Relaxed point defects in Mn5Sc3Ti4O16 (P2)

Each is one defect in a periodic cell, named by the atoms that it adds and removes. Nearby atoms may have rearranged, and its site needn't be the most stable one. Unless it was free, the lattice is the bulk crystal's, which may come from another functional.

One O vacancy (Mn20O63Sc12Ti16, net moment 48 μB), relaxed in r2SCAN:
111
Lattice="6.117 -6.1259 -8.5922 -6.117 -6.1751 8.6273 -18.3951 -18.4758 8.6094" pbc="T T T"
O 3.247 -7.622 -6.397
O -1.456 -12.42 -4.41
Sc 3.06 -7.588 -4.29
O 1.445 -8.97 -4.222
O 1.499 -6.203 -4.183
Mn -1.595 -10.723 -3.232
O -3.287 -13.794 -2.205
O 0.097 -7.629 -2.213
Sc -4.671 -15.366 -2.081
Sc 1.489 -9.222 -2.081
Ti 1.418 -6.12 -2.11
O -6.087 -16.931 -2.035
O 0.055 -10.781 -2.024
O 0.061 -4.626 -2.038
Mn -1.591 -7.769 -1.047
O -4.677 -12.215 -0.096
Ti -6.148 -17.022 0.023
O -4.714 -15.56 -0.03
Mn -3.058 -10.808 0.001
O -7.586 -18.414 0.092
O -7.58 -15.546 0.08
O -1.446 -12.267 0.11
O -1.428 -9.432 0.099
O -1.448 -6.113 0.101
O -1.442 -3.284 0.079
Mn -10.713 -20.04 1.076
Mn -4.596 -13.858 1.08
Mn -4.557 -7.71 1.082
Ti -7.603 -12.31 2.012
O -6.205 -10.829 2.016
Ti -13.731 -24.565 2.091
O -12.33 -23.094 2.07
Ti -7.593 -18.432 2.094
O -6.194 -16.957 2.077
O -9.001 -19.984 2.214
O -8.943 -17.021 2.185
Sc -7.601 -15.379 2.161
O -9.018 -13.829 2.24
O -2.808 -10.852 2.192
O -2.86 -7.649 2.236
O -2.804 -4.703 2.185
O -6.244 -13.768 2.305
Mn -4.566 -10.736 3.241
Mn -4.55 -4.58 3.249
Mn -10.683 -16.873 3.251
O -13.714 -24.719 4.214
O -13.707 -18.569 4.206
O -7.572 -12.422 4.216
O -7.642 -9.062 4.227
O -13.767 -21.328 4.264
Sc -9.19 -19.933 4.321
O -7.635 -15.183 4.281
Sc -9.182 -13.758 4.324
Ti -6.112 -7.631 4.331
O -10.822 -21.301 4.392
Ti -12.255 -19.906 4.37
O -10.754 -18.542 4.412
O -10.813 -15.141 4.383
Ti -6.127 -13.743 4.364
O -10.752 -12.377 4.42
O -4.662 -9.004 4.388
O -4.618 -6.243 4.425
Mn -13.858 -23.025 5.398
Mn -13.858 -16.877 5.373
Mn -7.716 -10.741 5.398
O -15.538 -26.113 6.422
O -15.52 -19.953 6.439
O -12.2 -19.942 6.42
O -12.163 -13.799 6.383
O -9.401 -13.801 6.427
O -6.025 -7.658 6.383
O -15.578 -23.161 6.481
Sc -16.887 -21.541 6.527
Ti -10.842 -18.462 6.479
O -9.438 -17.001 6.48
Sc -10.753 -15.386 6.52
Ti -10.841 -12.29 6.492
O -9.449 -10.847 6.469
Ti -4.704 -6.158 6.491
O -12.198 -16.942 6.575
Mn -13.853 -13.952 7.547
Mn -7.715 -7.802 7.555
Mn -13.835 -19.886 7.759
O -16.931 -24.567 8.541
O -16.937 -18.415 8.514
O -10.799 -12.253 8.528
Ti -18.388 -29.363 8.645
O -16.925 -27.921 8.587
Ti -18.391 -23.215 8.629
Mn -15.318 -23.122 8.628
O -16.965 -21.743 8.576
Mn -15.303 -17.037 8.582
Ti -12.236 -17.047 8.588
O -10.824 -15.579 8.593
Mn -9.192 -10.827 8.627
O -13.711 -15.664 8.655
Mn -16.811 -20.052 9.693
Ti -19.844 -24.589 10.712
O -18.448 -23.113 10.682
O -15.074 -17.081 10.711
Sc -13.722 -15.427 10.747
Sc -19.861 -27.688 10.781
Sc -19.86 -21.536 10.754
O -18.503 -26.07 10.917
O -18.503 -19.913 10.891
O -12.373 -13.796 10.885
Mn -16.791 -16.911 11.847
O -19.892 -21.351 12.871
Sc -21.434 -26.09 12.962
Ti -18.373 -19.926 12.965
O -21.695 -23.189 15.089
